Relaxed structures from a DFT study of an O vacancy near the interface of GeO2 on Ge(001)

They can include metastable forms and reference structures, such as a clean host or a free molecule. Learned potentials proposed many of the starting structures, and made any amorphous part.

A reaction's end (Ge124H7O62, charge +1), relaxed in HSE06:
193
Lattice="11.3532 0 0 0 11.3532 0 0.4811 -0.3806 28.5721" pbc="T T T"
O 5.004 4.849 0.132
H 4.35 9.289 0.085
O 5.815 0.551 0.591
O 3.15 2.844 0.848
O 8.563 8.246 0.815
H 11.145 5.457 1.032
Ge 7.209 1.371 1.339
Ge 2.034 7.438 1.301
Ge 9.755 9.479 1.319
Ge 1.966 1.663 1.453
Ge 4.272 4.04 1.524
Ge 10.183 4.384 1.545
Ge 3.858 9.181 1.512
Ge 7.444 7.124 1.675
Ge 0.186 8.405 2.658
Ge 3.041 11.195 2.724
Ge 8.605 11.2 2.664
Ge 0.173 2.765 2.761
Ge 5.902 2.798 2.84
Ge 2.941 5.646 2.764
Ge 5.728 8.366 2.878
Ge 8.733 5.61 3.041
Ge 10.06 1.285 4.097
Ge 4.474 1.276 4.17
Ge 1.538 4.216 4.199
Ge 1.504 9.895 4.153
Ge 7.177 9.88 4.179
Ge 7.241 4.188 4.324
Ge 4.382 6.927 4.294
Ge 10.206 7.068 4.274
Ge 3.006 2.751 5.538
Ge 0.097 -0.075 5.596
Ge 8.692 2.713 5.604
Ge 2.942 8.447 5.584
Ge 8.665 8.483 5.571
Ge 5.841 -0.074 5.663
Ge 0.188 5.606 5.687
Ge 5.799 5.568 5.724
Ge 1.55 1.365 6.969
Ge 10.079 4.171 7.03
Ge 7.255 7.062 7.013
Ge 4.379 9.854 7.015
Ge 10.043 9.876 7.048
Ge 7.264 1.341 7.06
Ge 4.37 4.131 7.072
Ge 1.585 7.034 7.076
Ge 2.958 -0.055 8.393
Ge 0.158 2.77 8.434
Ge 8.651 5.62 8.411
Ge 11.473 8.441 8.444
Ge 5.82 8.458 8.437
Ge 8.653 -0.065 8.493
Ge 5.821 2.744 8.462
Ge 2.985 5.598 8.485
Ge 4.359 1.343 9.849
Ge 7.232 4.219 9.826
Ge 1.561 9.872 9.816
Ge 10.1 1.362 9.87
Ge 1.54 4.186 9.895
Ge 4.426 7.032 9.869
Ge 10.047 7.023 9.867
Ge 7.202 9.883 9.896
Ge 8.673 2.836 11.223
Ge 2.994 8.484 11.24
Ge 5.739 -0.057 11.292
Ge 11.524 -0.085 11.252
Ge 2.973 2.764 11.299
Ge 5.817 5.594 11.279
Ge 11.465 5.616 11.296
Ge 8.628 8.448 11.287
Ge 7.17 1.47 12.57
Ge 1.575 7.07 12.636
Ge 1.581 1.293 12.707
Ge 4.373 4.215 12.716
Ge 10.053 4.198 12.734
Ge 7.198 7.023 12.7
Ge 10.095 9.874 12.659
Ge 4.327 9.892 12.76
Ge 8.601 0.038 13.867
Ge 11.51 2.711 14.065
Ge 5.797 2.807 14.125
Ge 2.934 5.653 14.096
Ge 8.64 5.666 14.137
Ge 5.741 8.424 14.107
Ge 11.56 8.467 14.092
Ge 2.938 -0.061 14.28
Ge 7.278 9.915 15.249
Ge 9.994 1.319 15.401
Ge 1.565 4.141 15.458
Ge 10.181 7.014 15.497
Ge 4.492 1.334 15.622
Ge 7.165 4.295 15.557
Ge 4.23 7.125 15.61
Ge 1.455 9.866 15.739
Ge 9.12 8.962 16.487
Ge 8.834 2.996 16.746
Ge 5.991 -0.18 16.834
Ge 10.765 10.822 16.773
Ge 3.291 3.097 16.875
Ge 11.299 5.295 16.852
Ge 5.579 5.608 16.965
Ge 2.847 8.46 17.24
O 9.939 4.245 17.295
O 4.38 4.386 17.458
H 6.867 0.616 17.801
O 8.34 8.644 18.065
H 0.587 5.597 18.186
O 8.261 2.344 18.326
Ge 4.671 9.727 18.269
O 10.526 0.098 18.44
O 2.474 2.522 18.352
O 2.066 7.404 18.517
Ge 6.181 6.966 19.206
O 10.622 7.282 19.303
O 5.563 8.595 19.324
O 4.1 11.066 19.263
Ge 9.1 8.13 19.54
O 0.896 9.619 19.507
Ge 0.883 7.893 19.721
Ge 8.635 2.978 19.873
Ge 10.875 10.612 19.925
Ge 2.844 2.826 20.016
O 4.497 3.436 20.007
O 10.219 3.614 20.02
O 7.411 4.391 20
O 7.846 6.976 20.014
H 7.817 5.306 20.098
O 9.549 9.562 20.468
O 5.389 6.087 20.599
O 1.644 3.898 20.688
Ge 5.659 4.41 20.799
Ge 4.087 0.172 20.926
O 11.445 0.447 21.027
O 2.869 1.413 21.023
O 8.139 1.958 21.169
Ge 11.374 3.817 21.327
O 5.675 0.769 21.351
O 1.197 7.578 21.407
O 3.659 10.137 21.857
O 10.998 5.346 22.013
Ge 6.678 1.924 22.151
O 6.082 3.589 22.256
O 11.008 2.661 22.548
O 5.77 8.322 22.594
Ge 11.35 0.96 22.686
Ge 0.462 6.695 22.74
Ge 4.53 9.43 23.183
O 10.057 0.056 23.353
O 3.442 2.811 23.635
O 10.462 7.47 23.565
O 1.408 0.852 23.702
O 7.755 6.361 23.723
O 7.073 1.507 23.765
O 1.778 6.24 23.793
Ge 6.178 7.13 23.828
O 4.727 6.105 23.974
H 3.955 3.49 24.085
O 3.317 8.587 24.105
O 5.13 10.796 24.085
Ge 3.23 6.901 24.539
Ge 2.155 2.151 24.613
Ge 9.291 6.665 24.623
Ge 6.623 0.082 24.672
O 7.98 10.345 24.682
O 1.019 3.43 24.929
Ge 9.575 -0.309 24.995
O 10.13 5.208 25.095
O 6.097 8.212 25.197
O 10.558 9.735 25.557
H 9.555 0.899 25.906
O 2.872 1.451 26.031
Ge 11.284 4.247 26.005
O 8.78 7.591 26.024
O 6.425 0.658 26.302
O 3.09 6.657 26.256
O 1.744 10.143 26.523
Ge 7.154 8.002 26.558
O 10.379 2.993 26.821
O 0.495 7.69 26.939
Ge 11.571 9.402 26.914
Ge 2.699 0.108 27.112
O 0.907 5.062 27.207
O 6.438 6.605 27.293
Ge 1.773 6.586 27.437
O 6.96 9.454 27.502
O 4.24 10.728 27.471
Ge 5.97 10.917 27.575
O 8.118 4.345 27.684
Ge 9.358 3.229 28.238
O 10.821 9.889 28.415
O 1.815 0.637 28.516
Ge 6.954 5.408 28.462
O 8.614 1.664 28.562
